Relaxed structures: Fd-3m Lu2Ti2O7(110) on P4mm BaTiO3(110)

1 cell of Lu2Ti2O7(110) on 3 of BaTiO3(110), with [1-10] along [1-11]; the film is strained by −0.5% and −2.0% in the plane and +1.2% along its normal. The learned potential PET-MAD placed the film on the substrate, for up to three pairs of terminations. DFT then relaxed up to 6 Å on each side of the interface, with the rest of the substrate held and the rest of the film rigid, and the same atoms of each slab alone.

The interface (21 Ba, 24 Lu, 147 O and 45 Ti atoms), relaxed in r2SCAN+rVV10:
237
Lattice="4.0379 5.6231 0 -8.0758 5.6231 0 0 0 56" pbc="T T F"
O -6.103 7.019 7.141
O -2.065 7.019 7.141
O 1.973 7.019 7.141
Ba -4.04 5.618 8.162
Ba -0.002 5.618 8.162
Ba -4.04 11.241 8.162
O -4.111 2.929 8.324
O -0.074 2.929 8.324
O -4.111 8.552 8.324
Ti -1.979 2.592 8.405
Ti -6.017 8.215 8.405
Ti -1.979 8.215 8.405
O -6.12 4.353 9.648
O -2.082 4.353 9.648
O 1.956 4.353 9.648
O -2.053 1.456 9.812
O -6.091 7.079 9.812
O -2.053 7.079 9.812
Ti -5.972 5.542 11.118
Ti -1.935 5.542 11.118
Ti 2.103 5.542 11.118
O -4.129 5.612 11.116
O -0.091 5.612 11.116
O 3.947 5.612 11.116
Ba 0.016 2.79 11.161
Ba -4.022 8.413 11.161
Ba 0.016 8.413 11.161
O -2.063 4.217 12.544
O 1.974 4.217 12.544
O -6.101 7.029 12.544
O -2.063 7.029 12.544
O 1.974 7.029 12.544
O -2.063 9.841 12.544
Ti -1.951 2.812 13.949
O -0.085 2.812 13.949
Ba -8.063 5.623 13.949
Ba -4.025 5.623 13.949
Ba 0.013 5.623 13.949
Ti -5.989 8.435 13.949
O -4.123 8.435 13.949
Ti -1.951 8.435 13.949
O -0.085 8.435 13.949
O -2.063 4.217 15.355
O 1.974 4.217 15.355
O -6.101 7.029 15.355
O -2.063 7.029 15.355
O 1.974 7.029 15.355
O -2.063 9.841 15.355
Ba -4.025 2.812 16.761
Ba 0.013 2.812 16.761
Ti -5.989 5.623 16.761
O -4.123 5.623 16.761
Ti -1.951 5.623 16.761
O -0.085 5.623 16.761
Ti 2.087 5.623 16.761
O 3.953 5.623 16.761
Ba -4.025 8.435 16.761
O -2.063 4.217 18.167
O 1.974 4.217 18.167
O -6.101 7.029 18.167
O -2.063 7.029 18.167
O 1.974 7.029 18.167
O -2.063 9.841 18.167
Ti -1.951 2.812 19.572
O -0.085 2.812 19.572
Ba -8.063 5.623 19.572
Ba -4.025 5.623 19.572
Ba 0.013 5.623 19.572
Ti -5.989 8.435 19.572
O -4.123 8.435 19.572
Ti -1.951 8.435 19.572
O -0.085 8.435 19.572
O -2.063 7.077 20.928
O -2.05 4.226 20.974
O 1.989 4.211 21.027
O -6.132 7.031 20.975
O 1.993 7.034 20.99
O -2.097 9.857 20.991
Ti -6.037 5.578 22.299
O -4.189 5.635 22.336
Ba -4.041 8.429 22.343
Ba -3.999 2.825 22.432
Ba -0.034 2.838 22.371
Ti -1.891 5.636 22.443
Ti 2.111 5.607 22.433
O 3.964 5.63 22.41
O -0.036 5.663 22.399
O -2.043 7.11 23.676
O -2.017 1.483 23.8
O -2.018 4.35 23.804
O -6.148 7.038 23.765
O -2.081 9.87 23.847
O 2.01 4.321 23.918
Ba -4.118 5.626 25.008
Ti -6.147 8.247 25.094
O -4.132 8.507 25.11
O 0.056 2.889 25.175
Ti -2.296 8.473 25.207
Ti -1.923 2.656 25.302
Ba 0.027 5.648 25.288
O -3.888 2.955 25.446
Ba -8.05 5.614 25.492
O -2.167 6.844 26.212
O -1.921 1.357 26.469
O -6.033 7.119 26.532
O -2.208 9.441 26.816
O -1.648 4.057 27.139
O -3.913 5.361 27.514
Lu -4.079 3.2 27.583
Ti -2.192 5.955 27.797
O -0.313 6.611 27.868
Lu -5.507 6.357 28.52
Ti -0.929 3.516 28.88
O 0.733 4.35 28.875
O -7.632 5.849 28.876
Lu -3.224 9.234 28.979
O -2.558 2.415 29.06
O -2.662 7.142 29.096
O -5.1 8.306 29.094
O -5.217 4.115 29.272
Ti 0.859 6.291 29.267
O -1.815 4.853 29.654
O -0.284 2.622 30.516
O 2.112 5.686 30.613
Ti -0.045 0.652 30.654
Lu 1.911 3.403 30.714
O -0.164 6.827 30.67
Ti -2.133 6.3 30.905
Lu -4.366 3.486 31.032
O -6.329 6.683 31.12
O -3.838 10.01 31.061
O -3.805 5.671 31.3
O -2.214 8.049 31.398
O -1.382 5.604 32.531
O -0.713 1.092 32.612
O -3.061 2.787 32.627
O 0.986 4.099 32.63
Lu 1.032 6.233 32.604
Ti -5.138 6.284 32.596
O -4.82 8.157 32.589
Ti -3.179 9.117 32.621
O -5.502 4.408 32.673
Lu -0.999 3.345 32.785
O -3.946 5.789 34.105
O -6.28 6.71 34.109
O -2.246 8.141 34.11
O -3.947 9.983 34.104
Ti -0.065 0.625 34.396
Lu -4.108 3.441 34.393
Lu 1.952 3.436 34.394
Ti -2.086 6.25 34.393
O -0.226 2.516 34.682
O -1.929 4.36 34.684
O 2.112 5.788 34.685
O -0.223 6.714 34.681
O -2.752 2.497 36.175
Ti -1.079 3.439 36.171
O -5.105 4.121 36.173
O 0.591 4.383 36.17
O -7.483 5.805 36.172
Lu -5.112 6.25 36.172
Ti 0.943 6.251 36.171
O -2.744 6.69 36.173
O -5.125 8.382 36.172
Lu -3.096 9.06 36.172
O -0.227 2.518 37.665
O -1.928 4.36 37.659
O 2.111 5.789 37.66
O -0.223 6.71 37.664
Ti -0.067 0.627 37.948
Lu -4.105 3.436 37.948
Lu 1.949 3.441 37.948
Ti -2.084 6.248 37.951
O -3.945 5.788 38.24
O -6.28 6.714 38.235
O -2.245 8.139 38.237
O -3.948 9.983 38.239
O -0.725 1.067 39.727
O -3.106 2.759 39.727
Lu -1.077 3.437 39.727
O 0.952 4.121 39.727
O -5.466 4.383 39.725
O -1.426 5.805 39.727
Lu 0.945 6.25 39.726
Ti -5.114 6.251 39.725
O -4.771 8.121 39.729
Ti -3.098 9.062 39.726
O -3.946 5.789 41.215
O -6.28 6.71 41.219
O -2.246 8.141 41.219
O -3.947 9.983 41.214
Ti -0.065 0.625 41.505
Lu -4.108 3.441 41.503
Lu 1.952 3.436 41.503
Ti -2.086 6.25 41.503
O -0.226 2.516 41.791
O -1.929 4.36 41.794
O 2.112 5.788 41.794
O -0.223 6.714 41.79
O 0.609 4.37 43.246
O -5.077 8.346 43.245
O -2.723 2.486 43.257
Ti -1.14 3.474 43.272
O -7.404 5.717 43.339
Lu -4.943 6.21 43.31
Ti 0.882 6.295 43.271
O -2.729 6.694 43.314
Lu -3.008 8.939 43.311
O -5.039 4.077 43.352
O -0.218 2.455 44.692
O 2.169 5.785 44.692
Lu 1.829 3.508 44.831
O -1.847 4.389 44.763
O -0.221 6.677 44.769
Ti -0.073 0.613 44.948
Lu -4.172 3.467 45.331
Ti -2.014 6.203 45.392
O -6.226 6.825 45.433
O -3.894 5.734 45.496
O -2.203 8.114 45.483
O -4.045 9.889 45.462
O -0.724 1.089 46.779
Lu -1.025 3.415 46.821
O 1.153 3.988 46.755
Lu 0.996 6.221 46.822
O -2.993 2.69 46.861
Ti -5.271 6.25 46.885
Ti -3.16 9.19 46.901
O -5.488 4.384 47.015
O -1.203 5.661 46.968
O -4.246 7.742 47.407
O -6.384 6.691 48.313
O -3.926 10.084 48.343
Ti -0.328 0.816 48.508
Lu 2.061 3.373 48.488
O -0.209 2.67 48.816
O 1.984 5.706 48.807

The strained slab of Fd-3m Lu2Ti2O7(110) alone (24 Lu, 84 O and 24 Ti atoms), relaxed in r2SCAN+rVV10:
132
Lattice="4.0379 5.6231 0 -8.0758 5.6231 0 0 0 35.84" pbc="T T F"
O -4.096 5.697 7.14
O -2.244 8.293 7.128
Lu -4.005 3.357 7.437
Ti -2.374 6.437 7.399
O -1.95 4.45 7.579
O -0.346 6.712 7.616
O -2.258 2.124 8.498
O 0.552 4.379 8.906
O -7.241 5.631 8.942
Ti -1.158 3.562 9.009
Ti 0.771 6.246 9.03
Lu -5.053 6.204 9.111
O -2.759 6.704 9.13
O -4.997 8.288 9.098
Lu -3.038 9.014 9.116
O -4.907 3.975 9.156
O -0.195 2.495 10.423
O -2.053 4.254 10.447
O 2.143 5.713 10.416
Ti -0.003 0.574 10.498
O -0.175 6.833 10.487
Lu 1.861 3.459 10.571
Ti -2.105 6.226 10.946
Lu -4.227 3.494 11.066
O -6.293 6.688 11.116
O -3.879 10.007 11.123
O -3.912 5.775 11.18
O -2.249 8.079 11.18
O 1.001 4.076 12.542
O -1.356 5.697 12.543
O -0.732 1.076 12.568
O -3.061 2.713 12.647
Lu -0.996 3.308 12.591
O -5.445 4.353 12.634
Lu 1.12 6.204 12.566
Ti -5.188 6.289 12.605
O -4.766 8.111 12.629
Ti -3.17 9.092 12.605
O -3.959 5.783 14.076
O -6.293 6.705 14.08
O -2.259 8.136 14.081
O -3.96 9.978 14.076
Ti -0.078 0.62 14.367
Lu -4.121 3.435 14.364
Lu 1.939 3.431 14.365
Ti -2.099 6.245 14.364
O -0.239 2.511 14.653
O -1.942 4.355 14.655
O 2.099 5.783 14.656
O -0.236 6.709 14.652
O -2.765 2.492 16.146
Ti -1.092 3.433 16.142
O -5.118 4.115 16.144
O 0.578 4.378 16.141
O -7.496 5.8 16.143
Lu -5.125 6.244 16.143
Ti 0.93 6.246 16.142
O -2.757 6.685 16.144
O -5.138 8.376 16.143
Lu -3.109 9.055 16.143
O -0.24 2.512 17.636
O -1.942 4.354 17.63
O 2.098 5.783 17.631
O -0.236 6.705 17.635
Ti -0.08 0.622 17.919
Lu -4.118 3.431 17.919
Lu 1.936 3.435 17.919
Ti -2.097 6.243 17.922
O -3.958 5.783 18.211
O -6.293 6.709 18.206
O -2.258 8.134 18.208
O -3.961 9.978 18.21
O -0.738 1.062 19.699
O -3.119 2.753 19.698
Lu -1.09 3.432 19.698
O 0.939 4.115 19.699
O -5.479 4.378 19.696
O -1.439 5.8 19.698
Ti -5.127 6.246 19.696
Lu 0.932 6.244 19.698
O -4.784 8.115 19.701
Ti -3.111 9.057 19.697
O -3.959 5.783 21.186
O -6.293 6.705 21.19
O -2.259 8.136 21.191
O -3.96 9.978 21.185
Ti -0.078 0.62 21.477
Lu -4.121 3.435 21.474
Lu 1.939 3.431 21.474
Ti -2.099 6.245 21.474
O -0.239 2.511 21.762
O -1.942 4.355 21.765
O 2.099 5.783 21.765
O -0.236 6.709 21.761
O -2.736 2.481 23.228
Ti -1.153 3.468 23.243
O 0.596 4.365 23.217
Ti 0.869 6.29 23.242
O -5.09 8.341 23.216
O -5.052 4.072 23.323
O -7.418 5.712 23.31
Lu -4.956 6.205 23.281
O -2.742 6.689 23.285
Lu -3.021 8.934 23.282
O -0.231 2.449 24.663
O -1.86 4.383 24.734
O 2.156 5.78 24.663
O -0.235 6.672 24.741
Lu 1.816 3.502 24.803
Ti -0.086 0.607 24.919
Lu -4.185 3.462 25.303
Ti -2.027 6.198 25.363
O -6.239 6.82 25.404
O -4.058 9.884 25.433
O -3.907 5.729 25.467
O -2.216 8.109 25.454
O 1.14 3.983 26.726
O -0.737 1.083 26.75
O -3.006 2.685 26.832
Lu -1.038 3.41 26.792
Lu 0.983 6.216 26.793
O -1.216 5.656 26.939
Ti -5.284 6.245 26.857
Ti -3.173 9.184 26.873
O -5.501 4.379 26.986
O -4.259 7.737 27.378
O -6.397 6.685 28.285
O -3.939 10.078 28.314
Ti -0.342 0.811 28.479
Lu 2.048 3.368 28.459
O -0.222 2.665 28.787
O 1.971 5.7 28.778
